Relaxed structures from a DFT study of Fe on Ga's site in GaN (P63mc)

They can include metastable forms and reference structures, such as a clean host or a free molecule. Learned potentials proposed many of the starting structures, and made any amorphous part.

A periodic cell (FeGa149N150, charge -1, net moment 4 μB), relaxed in DD-r2SCAN (18.4% exact exchange):
300
Lattice="15.8551 0 0 -7.9275 13.7309 0 0 0 15.4707" pbc="T T T"
Ga -0.001 1.831 -0.001
Ga 12.683 1.831 -0.001
Ga 1.586 4.576 -0.001
Ga 4.757 4.577 -0.001
Ga -3.172 7.324 -0.001
Ga 0.002 7.322 0
Ga 3.171 7.323 -0.001
Ga 6.342 7.323 -0.001
Ga 1.587 10.068 0
Ga 4.757 10.069 -0.001
Ga -0.002 12.816 -0.001
Ga 6.341 12.815 -0.001
N -0.001 1.831 1.944
N 3.169 1.831 1.943
N 6.342 1.832 1.942
N 9.513 1.832 1.943
N 12.683 1.831 1.944
N -1.586 4.575 1.943
N 1.585 4.576 1.945
N 4.756 4.577 1.945
N 7.927 4.577 1.944
N 11.098 4.576 1.943
N -3.172 7.32 1.945
N 0.001 7.32 1.946
N 3.172 7.322 1.944
N 6.342 7.323 1.945
N 9.512 7.323 1.942
N -4.76 10.07 1.944
N -1.586 10.069 1.936
N 1.588 10.07 1.946
N 4.757 10.07 1.945
N 7.926 10.07 1.943
N -6.345 12.817 1.942
N -3.174 12.818 1.944
N 0.002 12.817 1.945
N 3.172 12.817 1.943
N 6.341 12.816 1.944
Ga 1.585 0.915 2.577
Ga 4.756 0.915 2.576
Ga 7.927 0.915 2.577
Ga 11.097 0.915 2.578
Ga 14.269 0.916 2.578
Ga -0.001 3.662 2.578
Ga 3.17 3.661 2.578
Ga 6.342 3.661 2.578
Ga 9.513 3.662 2.578
Ga 12.683 3.662 2.578
Ga -1.586 6.407 2.577
Ga 1.585 6.408 2.579
Ga 4.756 6.408 2.579
Ga 7.928 6.408 2.578
Ga 11.098 6.408 2.577
Ga -3.169 9.156 2.572
Ga -0.003 9.155 2.573
Ga 3.171 9.154 2.579
Ga 6.342 9.154 2.578
Ga 9.513 9.154 2.576
Ga -4.758 11.901 2.574
Ga -1.586 11.897 2.572
Ga 1.586 11.9 2.577
Ga 4.755 11.9 2.578
Ga 7.927 11.9 2.577
N 1.584 0.916 4.522
N 4.755 0.919 4.519
N 7.927 0.918 4.519
N 11.098 0.916 4.522
N 14.268 0.916 4.523
N -0.001 3.662 4.522
N 3.17 3.662 4.522
N 6.341 3.662 4.523
N 9.512 3.662 4.522
N 12.683 3.662 4.522
N -1.586 6.406 4.518
N 1.586 6.407 4.521
N 4.756 6.408 4.524
N 7.927 6.408 4.523
N 11.096 6.407 4.519
N -3.172 9.155 4.516
N -0.001 9.154 4.517
N 3.172 9.153 4.521
N 6.341 9.154 4.522
N 9.509 9.153 4.519
N -4.761 11.902 4.515
N -1.587 11.9 4.516
N 1.587 11.901 4.518
N 4.756 11.901 4.522
N 7.926 11.901 4.522
Ga -0.001 1.832 5.158
Ga 3.171 1.831 5.157
Ga 6.341 1.829 5.158
Ga 9.511 1.83 5.157
Ga 12.682 1.832 5.158
Ga -1.586 4.579 5.158
Ga 1.584 4.578 5.158
Ga 4.756 4.577 5.158
Ga 7.927 4.577 5.158
Ga 11.098 4.578 5.157
Ga -3.171 7.324 5.152
Ga -0.002 7.325 5.156
Ga 3.169 7.324 5.16
Ga 6.341 7.324 5.158
Ga 9.513 7.324 5.158
Ga -4.758 10.071 5.151
Ga -1.586 10.069 5.164
Ga 1.583 10.069 5.156
Ga 4.755 10.069 5.158
Ga 7.927 10.069 5.157
Ga -6.342 12.815 5.157
Ga -3.173 12.815 5.151
Ga -0.001 12.815 5.152
Ga 3.168 12.815 5.158
Ga 6.341 12.815 5.158
N -0.002 1.832 7.101
N 3.168 1.833 7.099
N 6.341 1.83 7.101
N 9.513 1.832 7.1
N 12.683 1.831 7.101
N -1.587 4.576 7.101
N 1.585 4.576 7.1
N 4.756 4.577 7.102
N 7.926 4.577 7.101
N 11.097 4.576 7.1
N -3.172 7.316 7.087
N -0.001 7.318 7.092
N 3.17 7.323 7.102
N 6.341 7.323 7.102
N 9.512 7.324 7.101
N -4.766 10.075 7.085
N -1.586 10.069 7.101
N 1.589 10.072 7.092
N 4.757 10.07 7.1
N 7.924 10.071 7.099
N -6.346 12.818 7.1
N -3.181 12.821 7.085
N 0.006 12.82 7.087
N 3.171 12.817 7.101
N 6.34 12.817 7.101
Ga 1.584 0.916 7.736
Ga 4.753 0.912 7.738
Ga 7.927 0.911 7.738
Ga 11.096 0.915 7.736
Ga 14.268 0.916 7.736
Ga -0.002 3.664 7.737
Ga 3.169 3.661 7.737
Ga 6.341 3.66 7.737
Ga 9.513 3.661 7.737
Ga 12.683 3.664 7.736
Ga -1.587 6.413 7.736
Ga 1.581 6.409 7.74
Ga 4.754 6.409 7.737
Ga 7.928 6.409 7.737
Ga 11.102 6.41 7.738
Ga -3.181 9.152 7.741
Ga 3.167 9.157 7.74
Ga 6.341 9.155 7.737
Ga 9.514 9.158 7.738
Ga -4.756 11.899 7.735
Ga -1.589 11.91 7.74
Ga 1.58 11.898 7.736
Ga 4.754 11.9 7.737
Ga 7.927 11.901 7.736
Ga 0.003 9.152 7.754
N -3.26 9.118 9.64
N -1.599 11.994 9.64
N 1.58 0.918 9.681
N 4.743 0.935 9.679
N 7.935 0.929 9.679
N 11.099 0.916 9.681
N 14.267 0.916 9.68
N -0.003 3.66 9.681
N 3.17 3.662 9.68
N 6.342 3.663 9.68
N 9.513 3.661 9.68
N 12.683 3.66 9.681
N -1.587 6.407 9.679
N 1.597 6.388 9.681
N 4.759 6.406 9.681
N 7.926 6.407 9.68
N 11.09 6.394 9.679
N 0.088 9.103 9.66
N 3.194 9.154 9.681
N 6.341 9.154 9.68
N 9.489 9.156 9.679
N -4.765 11.905 9.678
N 1.585 11.901 9.679
N 4.756 11.902 9.681
N 7.922 11.903 9.681
Ga -0.003 1.832 10.314
Ga 3.167 1.834 10.314
Ga 6.34 1.827 10.308
Ga 9.512 1.832 10.314
Ga 12.683 1.831 10.314
Ga -1.588 4.584 10.312
Ga 1.587 4.573 10.315
Ga 4.756 4.576 10.312
Ga 7.928 4.577 10.312
Ga 11.097 4.576 10.314
Ga -3.177 7.341 10.304
Ga 0.009 7.326 10.31
Ga 3.169 7.324 10.31
Ga 6.342 7.324 10.312
Ga 9.516 7.326 10.308
Ga -4.758 10.063 10.307
Fe -1.579 10.065 10.298
Ga 1.588 10.06 10.31
Ga 4.761 10.07 10.315
Ga 7.922 10.071 10.314
Ga -6.341 12.815 10.312
Ga -3.166 12.82 10.307
Ga -0.019 12.811 10.304
Ga 3.164 12.813 10.312
Ga 6.339 12.817 10.314
N -0.002 1.831 12.26
N 3.169 1.831 12.261
N 6.341 1.831 12.257
N 9.514 1.832 12.26
N 12.684 1.831 12.259
N -1.586 4.576 12.259
N 1.587 4.573 12.261
N 4.757 4.576 12.259
N 7.927 4.577 12.258
N 11.097 4.575 12.26
N -3.173 7.32 12.256
N 0.006 7.316 12.262
N 3.173 7.322 12.259
N 6.342 7.323 12.259
N 9.512 7.323 12.257
N -4.758 10.068 12.259
N 1.594 10.068 12.262
N 4.761 10.07 12.261
N 7.926 10.07 12.261
N -6.343 12.816 12.259
N -3.171 12.817 12.259
N 0.001 12.818 12.256
N 3.171 12.816 12.259
N 6.341 12.817 12.26
N -1.575 10.063 12.354
Ga 1.585 0.914 12.891
Ga 4.757 0.91 12.888
Ga 7.926 0.91 12.887
Ga 11.097 0.914 12.89
Ga 14.269 0.916 12.892
Ga -0.001 3.663 12.891
Ga 3.171 3.66 12.892
Ga 6.342 3.659 12.889
Ga 9.513 3.661 12.891
Ga 12.684 3.663 12.89
Ga -1.586 6.414 12.886
Ga 1.585 6.407 12.891
Ga 4.756 6.408 12.89
Ga 7.929 6.408 12.889
Ga 11.102 6.411 12.887
Ga -3.155 9.159 12.887
Ga -0.003 9.155 12.897
Ga 3.171 9.154 12.891
Ga 6.343 9.154 12.892
Ga 9.518 9.156 12.888
Ga -4.751 11.897 12.886
Ga -1.582 11.883 12.887
Ga 1.58 11.896 12.886
Ga 4.755 11.9 12.891
Ga 7.928 11.9 12.891
N 1.584 0.916 14.837
N 4.755 0.918 14.836
N 7.928 0.918 14.836
N 11.099 0.916 14.837
N 14.269 0.916 14.838
N 0 3.661 14.837
N 3.172 3.661 14.838
N 6.342 3.662 14.836
N 9.512 3.662 14.837
N 12.684 3.661 14.837
N -1.586 6.407 14.837
N 1.589 6.404 14.838
N 4.758 6.407 14.837
N 7.927 6.407 14.836
N 11.097 6.405 14.836
N -3.181 9.148 14.849
N 3.175 9.153 14.838
N 6.342 9.153 14.838
N 9.51 9.154 14.836
N -4.758 11.901 14.836
N -1.586 11.911 14.849
N 1.586 11.9 14.837
N 4.757 11.9 14.837
N 7.926 11.901 14.837
N 0.012 9.147 14.854
Ga 3.171 1.83 15.469
Ga 6.342 1.83 15.467
Ga 9.512 1.831 15.468
Ga -1.586 4.579 15.468
Ga 7.927 4.577 15.469
Ga 11.098 4.578 15.468
Ga 9.514 7.323 15.467
Ga -4.756 10.068 15.468
Ga -1.585 10.069 15.451
Ga 7.928 10.069 15.469
Ga -6.341 12.815 15.467
Ga -3.17 12.816 15.468
Ga 3.169 12.815 15.468

A periodic cell (FeGa149N150, net moment 5 μB), relaxed in r2SCAN:
300
Lattice="15.919 0 0 -7.9595 13.7863 0 0 0 15.5531" pbc="T T T"
Ga 3.187 1.839 0.001
Ga 6.368 1.839 0.001
Ga 9.548 1.839 0.001
Ga 12.73 1.839 0.001
Ga -1.596 4.599 0.001
Ga 1.593 4.599 0.001
Ga 4.775 4.596 0
Ga 7.958 4.596 0
Ga 11.141 4.596 0
Ga -3.187 7.354 0.001
Ga -0.001 7.353 0
Ga 3.184 7.354 0.001
Ga 6.367 7.353 0
Ga 9.55 7.353 0
Ga -4.777 10.108 0.001
Ga -1.593 10.11 0
Ga 1.59 10.11 0
Ga 4.774 10.108 0.001
Ga 7.958 10.109 0
Ga -6.368 12.863 0.001
Ga -3.185 12.867 0
Ga -0.001 12.867 0
Ga 3.182 12.867 0
Ga 6.365 12.863 0.001
N -0.001 1.838 1.965
N 3.184 1.838 1.954
N 6.367 1.839 1.954
N 9.549 1.839 1.954
N 12.733 1.838 1.954
N -1.594 4.597 1.954
N 1.591 4.597 1.954
N 4.774 4.596 1.953
N 7.958 4.596 1.954
N 11.142 4.596 1.954
N -3.186 7.353 1.954
N -0.001 7.353 1.953
N 3.183 7.353 1.954
N 6.366 7.353 1.954
N 9.55 7.353 1.954
N -4.777 10.109 1.954
N -1.593 10.11 1.953
N 1.591 10.11 1.953
N 4.774 10.109 1.954
N 7.958 10.11 1.953
N -6.368 12.866 1.954
N -3.185 12.867 1.953
N -0.001 12.867 1.953
N 3.182 12.867 1.953
N 6.365 12.866 1.954
Ga 1.593 0.918 2.593
Ga 4.775 0.919 2.593
Ga 7.958 0.919 2.593
Ga 11.141 0.919 2.593
Ga 14.323 0.918 2.593
Ga -0.001 3.68 2.593
Ga 3.182 3.676 2.592
Ga 6.366 3.677 2.592
Ga 9.55 3.677 2.592
Ga 12.734 3.677 2.592
Ga -1.593 6.435 2.593
Ga 1.591 6.435 2.593
Ga 4.775 6.434 2.592
Ga 7.958 6.434 2.592
Ga 11.142 6.434 2.592
Ga -3.185 9.191 2.593
Ga -0.001 9.191 2.592
Ga 3.182 9.191 2.593
Ga 6.366 9.191 2.592
Ga 9.55 9.191 2.593
Ga -4.776 11.948 2.593
Ga -1.593 11.948 2.592
Ga 1.59 11.948 2.592
Ga 4.774 11.948 2.593
Ga 7.958 11.948 2.592
N 1.592 0.918 4.548
N 4.775 0.919 4.546
N 7.958 0.919 4.546
N 11.141 0.919 4.546
N 14.324 0.918 4.547
N -0.001 3.679 4.547
N 3.183 3.677 4.546
N 6.366 3.677 4.546
N 9.55 3.677 4.546
N 12.734 3.677 4.546
N -1.593 6.434 4.546
N 1.591 6.434 4.546
N 4.774 6.434 4.546
N 7.958 6.434 4.546
N 11.142 6.434 4.546
N -3.185 9.191 4.546
N -0.001 9.191 4.546
N 3.182 9.191 4.546
N 6.366 9.191 4.546
N 9.55 9.191 4.546
N -4.777 11.948 4.546
N -1.593 11.948 4.546
N 1.59 11.948 4.546
N 4.774 11.948 4.546
N 7.958 11.948 4.546
Ga -0.001 1.838 5.181
Ga 3.183 1.838 5.185
Ga 6.367 1.838 5.185
Ga 9.55 1.838 5.185
Ga 12.733 1.838 5.185
Ga -1.594 4.596 5.185
Ga 1.591 4.596 5.185
Ga 4.775 4.596 5.184
Ga 7.958 4.596 5.185
Ga 11.142 4.596 5.184
Ga -3.185 7.353 5.185
Ga -0.001 7.353 5.185
Ga 3.183 7.353 5.185
Ga 6.366 7.353 5.185
Ga 9.55 7.353 5.185
Ga -4.777 10.11 5.185
Ga -1.593 10.11 5.185
Ga 1.59 10.11 5.185
Ga 4.774 10.11 5.185
Ga 7.958 10.11 5.184
Ga -6.369 12.867 5.185
Ga -3.185 12.867 5.185
Ga -0.001 12.867 5.185
Ga 3.182 12.867 5.184
Ga 6.366 12.867 5.185
N -0.001 1.838 7.136
N 3.183 1.838 7.138
N 6.366 1.838 7.138
N 9.55 1.838 7.138
N 12.733 1.839 7.138
N -1.594 4.596 7.138
N 1.591 4.596 7.138
N 4.775 4.596 7.138
N 7.958 4.596 7.138
N 11.142 4.596 7.138
N -3.185 7.353 7.138
N -0.001 7.353 7.138
N 3.183 7.353 7.138
N 6.366 7.353 7.138
N 9.55 7.353 7.138
N -4.777 10.11 7.138
N -1.593 10.11 7.138
N 1.591 10.11 7.138
N 4.774 10.11 7.138
N 7.958 10.11 7.138
N -6.369 12.867 7.138
N -3.185 12.867 7.138
N -0.001 12.867 7.138
N 3.182 12.867 7.138
N 6.366 12.867 7.138
Ga 1.59 0.919 7.776
Ga 4.775 0.919 7.777
Ga 7.958 0.919 7.777
Ga 11.142 0.919 7.777
Ga 14.326 0.919 7.776
Ga -0.001 3.676 7.776
Ga 3.183 3.677 7.776
Ga 6.366 3.677 7.777
Ga 9.55 3.677 7.777
Ga 12.733 3.677 7.776
Ga -1.593 6.434 7.777
Ga 1.591 6.434 7.777
Ga 4.774 6.434 7.777
Ga 7.958 6.434 7.777
Ga 11.142 6.434 7.777
Ga -3.185 9.191 7.777
Ga -0.001 9.191 7.777
Ga 3.182 9.191 7.777
Ga 6.366 9.191 7.777
Ga 9.55 9.191 7.777
Ga -4.777 11.948 7.777
Ga -1.593 11.948 7.777
Ga 1.59 11.948 7.777
Ga 4.774 11.948 7.777
Ga 7.958 11.948 7.776
N 1.591 0.919 9.729
N 4.775 0.919 9.73
N 7.958 0.919 9.73
N 11.142 0.919 9.73
N 14.326 0.919 9.729
N -0.001 3.677 9.729
N 3.183 3.677 9.729
N 6.366 3.677 9.73
N 9.55 3.677 9.73
N 12.733 3.677 9.729
N -1.593 6.434 9.73
N 1.591 6.434 9.73
N 4.774 6.434 9.73
N 7.958 6.434 9.73
N 11.142 6.434 9.73
N -3.185 9.191 9.73
N -0.001 9.191 9.73
N 3.182 9.191 9.73
N 6.366 9.191 9.73
N 9.55 9.191 9.73
N -4.777 11.948 9.73
N -1.593 11.948 9.73
N 1.591 11.948 9.73
N 4.774 11.948 9.73
N 7.958 11.948 9.729
Ga -0.001 1.838 10.368
Ga 3.183 1.839 10.367
Ga 6.366 1.838 10.369
Ga 9.55 1.838 10.369
Ga 12.733 1.839 10.367
Ga -1.594 4.596 10.367
Ga 1.591 4.596 10.367
Ga 4.775 4.596 10.369
Ga 7.958 4.596 10.369
Ga 11.142 4.596 10.369
Ga -3.185 7.353 10.369
Ga -0.001 7.353 10.369
Ga 3.183 7.353 10.369
Ga 6.366 7.353 10.369
Ga 9.55 7.353 10.369
Ga -4.777 10.11 10.369
Ga -1.593 10.11 10.369
Ga 1.591 10.11 10.369
Ga 4.774 10.11 10.369
Ga 7.958 10.11 10.369
Ga -6.369 12.867 10.367
Ga -3.185 12.867 10.369
Ga -0.001 12.867 10.369
Ga 3.182 12.867 10.369
Ga 6.366 12.867 10.367
N -0.001 1.838 12.322
N 3.184 1.839 12.32
N 6.366 1.838 12.322
N 9.55 1.839 12.322
N 12.733 1.839 12.32
N -1.595 4.596 12.32
N 1.592 4.596 12.32
N 4.775 4.596 12.322
N 7.958 4.596 12.322
N 11.142 4.596 12.322
N -3.185 7.353 12.322
N -0.001 7.353 12.322
N 3.183 7.353 12.322
N 6.366 7.353 12.322
N 9.55 7.353 12.322
N -4.777 10.11 12.322
N -1.593 10.11 12.322
N 1.591 10.11 12.322
N 4.774 10.11 12.322
N 7.958 10.11 12.322
N -6.369 12.866 12.32
N -3.185 12.867 12.322
N -0.001 12.867 12.322
N 3.183 12.867 12.322
N 6.366 12.866 12.32
Ga 1.593 0.918 12.958
Ga 4.775 0.919 12.961
Ga 7.958 0.919 12.961
Ga 11.142 0.919 12.961
Ga 14.323 0.918 12.957
Ga -0.001 3.679 12.957
Ga 3.183 3.677 12.96
Ga 6.367 3.677 12.961
Ga 9.55 3.677 12.961
Ga 12.733 3.677 12.96
Ga -1.594 6.434 12.961
Ga 1.591 6.434 12.961
Ga 4.774 6.434 12.961
Ga 7.958 6.434 12.961
Ga 11.142 6.434 12.961
Ga -3.185 9.191 12.961
Ga -0.001 9.191 12.961
Ga 3.183 9.191 12.961
Ga 6.366 9.191 12.961
Ga 9.55 9.191 12.961
Ga -4.777 11.948 12.961
Ga -1.593 11.948 12.961
Ga 1.591 11.948 12.961
Ga 4.774 11.948 12.961
Ga 7.958 11.948 12.96
N 1.608 0.909 14.908
N 4.779 0.919 14.914
N 7.958 0.919 14.914
N 11.137 0.919 14.914
N 14.308 0.909 14.908
N -0.001 3.697 14.908
N 3.183 3.677 14.914
N 6.367 3.677 14.914
N 9.55 3.677 14.914
N 12.733 3.677 14.914
N -1.596 6.438 14.914
N 1.593 6.438 14.914
N 4.775 6.434 14.914
N 7.958 6.434 14.914
N 11.141 6.434 14.914
N -3.185 9.191 14.914
N -0.001 9.191 14.914
N 3.182 9.191 14.914
N 6.366 9.19 14.914
N 9.55 9.19 14.914
N -4.775 11.944 14.914
N -1.593 11.948 14.914
N 1.59 11.948 14.914
N 4.772 11.944 14.914
N 7.958 11.947 14.914
Fe -0.001 1.838 15.551

A periodic cell (FeGa149N150, charge -1, net moment 4 μB), relaxed in r2SCAN:
300
Lattice="15.919 0 0 -7.9595 13.7863 0 0 0 15.5531" pbc="T T T"
Ga -0.001 1.838 0
Ga 3.184 1.838 -0.001
Ga 9.55 1.838 -0.001
Ga 12.734 1.838 0
Ga -1.593 4.597 -0.001
Ga 1.592 4.595 0
Ga 4.776 4.595 0
Ga 7.959 4.595 -0.001
Ga 11.143 4.596 -0.001
Ga -3.185 7.353 0
Ga 0.001 7.352 0.001
Ga 3.184 7.352 0
Ga 6.368 7.352 0
Ga -4.776 10.109 -0.001
Ga 1.593 10.109 0.001
Ga 4.776 10.11 0
Ga 7.96 10.11 -0.001
Ga -3.183 12.867 -0.001
Ga -0.001 12.867 0
Ga 3.182 12.867 -0.001
Ga 6.367 12.867 0
N -1.592 10.11 1.949
N -0.001 1.838 1.953
N 3.183 1.839 1.953
N 6.367 1.839 1.952
N 9.551 1.839 1.953
N 12.735 1.838 1.953
N -1.593 4.594 1.952
N 1.591 4.595 1.954
N 4.775 4.596 1.954
N 7.959 4.596 1.953
N 11.143 4.595 1.953
N -3.185 7.351 1.954
N 0 7.351 1.955
N 3.184 7.352 1.954
N 6.367 7.353 1.954
N 9.55 7.352 1.952
N -4.778 10.111 1.954
N 1.593 10.11 1.955
N 4.776 10.11 1.954
N 7.958 10.11 1.953
N -6.37 12.868 1.952
N -3.186 12.868 1.954
N 0.001 12.868 1.954
N 3.184 12.868 1.952
N 6.367 12.868 1.953
Ga 1.591 0.919 2.592
Ga 4.775 0.919 2.591
Ga 7.959 0.919 2.592
Ga 11.142 0.919 2.592
Ga 14.326 0.919 2.593
Ga -0.001 3.677 2.592
Ga 3.183 3.676 2.593
Ga 6.367 3.676 2.593
Ga 9.551 3.676 2.592
Ga 12.735 3.677 2.592
Ga -1.592 6.433 2.592
Ga 1.591 6.434 2.593
Ga 4.775 6.434 2.593
Ga 7.959 6.434 2.593
Ga 11.143 6.434 2.592
Ga -3.183 9.192 2.589
Ga -0.002 9.192 2.59
Ga 3.183 9.191 2.593
Ga 6.367 9.191 2.593
Ga 9.551 9.191 2.591
Ga -4.777 11.949 2.59
Ga -1.593 11.946 2.589
Ga 1.592 11.948 2.592
Ga 4.775 11.948 2.592
Ga 7.959 11.948 2.592
N 1.591 0.92 4.545
N 4.775 0.921 4.543
N 7.959 0.921 4.544
N 11.142 0.919 4.545
N 14.326 0.919 4.546
N -0.001 3.677 4.545
N 3.183 3.677 4.545
N 6.367 3.677 4.546
N 9.551 3.677 4.545
N 12.734 3.677 4.545
N -1.592 6.433 4.543
N 1.592 6.433 4.545
N 4.775 6.434 4.546
N 7.959 6.434 4.546
N 11.141 6.433 4.544
N -3.185 9.191 4.542
N -0.001 9.191 4.542
N 3.184 9.19 4.545
N 6.367 9.191 4.545
N 9.549 9.19 4.543
N -4.779 11.949 4.541
N -1.593 11.948 4.542
N 1.592 11.948 4.543
N 4.775 11.948 4.545
N 7.958 11.949 4.545
Ga -0.001 1.839 5.185
Ga 3.183 1.838 5.185
Ga 6.367 1.837 5.186
Ga 9.55 1.838 5.185
Ga 12.734 1.839 5.185
Ga -1.593 4.597 5.186
Ga 1.591 4.596 5.186
Ga 4.775 4.595 5.186
Ga 7.959 4.596 5.185
Ga 11.142 4.596 5.185
Ga -3.184 7.353 5.182
Ga -0.001 7.354 5.185
Ga 3.182 7.353 5.187
Ga 6.367 7.353 5.186
Ga 9.551 7.354 5.186
Ga -4.777 10.111 5.182
Ga -1.592 10.11 5.189
Ga 1.59 10.11 5.185
Ga 4.774 10.11 5.186
Ga 7.959 10.11 5.185
Ga -6.368 12.867 5.185
Ga -3.186 12.867 5.182
Ga -0.001 12.867 5.182
Ga 3.182 12.867 5.186
Ga 6.366 12.867 5.185
N -0.002 1.839 7.138
N 3.181 1.839 7.137
N 6.366 1.838 7.138
N 9.551 1.839 7.137
N 12.734 1.839 7.138
N -1.593 4.595 7.138
N 1.591 4.595 7.137
N 4.775 4.596 7.138
N 7.959 4.596 7.138
N 11.142 4.595 7.137
N -3.185 7.348 7.129
N -0.001 7.35 7.133
N 3.183 7.353 7.139
N 6.367 7.353 7.138
N 9.551 7.354 7.138
N -4.782 10.114 7.128
N -1.593 10.11 7.138
N 1.594 10.111 7.133
N 4.775 10.111 7.137
N 7.957 10.111 7.137
N -6.371 12.869 7.137
N -3.191 12.87 7.128
N 0.003 12.87 7.129
N 3.183 12.868 7.138
N 6.366 12.868 7.138
Ga 1.591 0.919 7.777
Ga 4.773 0.917 7.779
Ga 7.959 0.916 7.779
Ga 11.142 0.919 7.777
Ga 14.326 0.92 7.777
Ga -0.001 3.678 7.778
Ga 3.182 3.676 7.778
Ga 6.367 3.675 7.778
Ga 9.551 3.676 7.778
Ga 12.734 3.678 7.777
Ga -1.593 6.437 7.777
Ga 1.589 6.435 7.78
Ga 4.774 6.434 7.778
Ga 7.96 6.434 7.778
Ga 11.145 6.435 7.779
Ga -3.191 9.189 7.781
Ga 0.001 9.19 7.79
Ga 3.181 9.193 7.78
Ga 6.367 9.192 7.778
Ga 9.552 9.194 7.779
Ga -4.776 11.948 7.777
Ga 1.588 11.947 7.777
Ga 4.774 11.948 7.778
Ga 7.958 11.949 7.777
Ga -1.594 11.954 7.781
N 1.588 0.921 9.731
N 4.767 0.931 9.73
N 7.964 0.927 9.73
N 11.143 0.92 9.73
N 14.325 0.92 9.73
N -0.002 3.676 9.731
N 3.183 3.676 9.73
N 6.367 3.677 9.73
N 9.551 3.676 9.73
N 12.735 3.676 9.73
N -1.593 6.434 9.729
N 1.599 6.421 9.731
N 4.777 6.433 9.731
N 7.958 6.433 9.73
N 11.138 6.425 9.73
N -3.237 9.171 9.706
N 0.053 9.16 9.72
N 3.198 9.191 9.731
N 6.367 9.191 9.73
N 9.536 9.192 9.73
N 1.591 11.949 9.729
N 4.775 11.95 9.731
N -4.781 11.951 9.729
N -1.602 12.004 9.706
N 7.956 11.95 9.731
Ga -0.002 1.839 10.369
Ga 3.181 1.84 10.369
Ga 6.366 1.835 10.366
Ga 9.551 1.839 10.369
Ga 12.734 1.839 10.369
Ga -1.594 4.6 10.368
Ga 1.592 4.593 10.37
Ga 4.775 4.595 10.368
Ga 7.959 4.595 10.368
Ga 11.142 4.595 10.369
Ga -3.187 7.365 10.363
Ga 0.005 7.355 10.367
Ga 3.182 7.353 10.367
Ga 6.368 7.353 10.368
Ga 9.553 7.355 10.366
Ga -4.776 10.106 10.365
Fe -1.588 10.108 10.359
Ga 1.592 10.104 10.367
Ga 4.778 10.11 10.37
Ga 7.956 10.111 10.369
Ga -6.367 12.867 10.368
Ga -3.181 12.869 10.365
Ga -0.013 12.863 10.363
Ga 3.179 12.866 10.368
Ga 6.366 12.868 10.369
N -0.001 1.838 12.323
N 3.183 1.838 12.324
N 6.367 1.838 12.321
N 9.552 1.839 12.323
N 12.735 1.838 12.323
N -1.592 4.595 12.323
N 1.592 4.593 12.324
N 4.775 4.595 12.323
N 7.959 4.595 12.322
N 11.142 4.595 12.323
N 0.004 7.348 12.325
N -3.185 7.351 12.321
N 3.185 7.352 12.323
N 6.368 7.353 12.323
N 9.551 7.353 12.321
N -4.776 10.109 12.323
N 1.597 10.109 12.325
N 4.778 10.11 12.324
N 7.959 10.111 12.324
N -6.368 12.867 12.323
N -3.184 12.868 12.323
N 0 12.869 12.321
N 3.184 12.867 12.323
N 6.367 12.868 12.323
N -1.585 10.105 12.376
Ga 1.592 0.918 12.96
Ga 4.776 0.915 12.959
Ga 7.958 0.916 12.958
Ga 11.142 0.918 12.96
Ga 14.326 0.919 12.961
Ga -0.001 3.677 12.96
Ga 3.184 3.675 12.961
Ga 6.367 3.675 12.959
Ga 9.551 3.676 12.961
Ga 12.735 3.677 12.96
Ga -1.592 6.438 12.957
Ga 1.591 6.433 12.96
Ga 4.775 6.433 12.96
Ga 7.96 6.434 12.959
Ga 11.146 6.436 12.958
Ga -3.173 9.194 12.957
Ga -0.003 9.192 12.963
Ga 3.184 9.191 12.96
Ga 6.368 9.191 12.961
Ga 9.555 9.192 12.959
Ga -4.772 11.946 12.957
Ga -1.59 11.936 12.957
Ga 1.588 11.946 12.957
Ga 4.774 11.948 12.96
Ga 7.96 11.948 12.96
N 1.591 0.919 14.914
N 4.775 0.921 14.914
N 7.96 0.92 14.914
N 11.143 0.919 14.914
N 14.326 0.919 14.915
N -0.001 3.676 14.915
N 3.184 3.676 14.915
N 6.367 3.677 14.914
N 9.551 3.676 14.915
N 12.735 3.676 14.914
N -1.592 6.433 14.914
N 1.594 6.431 14.916
N 4.776 6.433 14.914
N 7.959 6.433 14.914
N 11.142 6.432 14.914
N -3.19 9.187 14.922
N 0.007 9.186 14.925
N 3.186 9.19 14.916
N 6.368 9.19 14.915
N 9.549 9.191 14.914
N -4.777 11.948 14.914
N 1.592 11.948 14.914
N 4.776 11.948 14.915
N 7.958 11.948 14.914
N -1.592 11.955 14.922
Ga -1.592 10.11 15.542
Ga 6.367 1.837 15.551
Ga 9.552 7.353 15.551
Ga -6.367 12.867 15.551
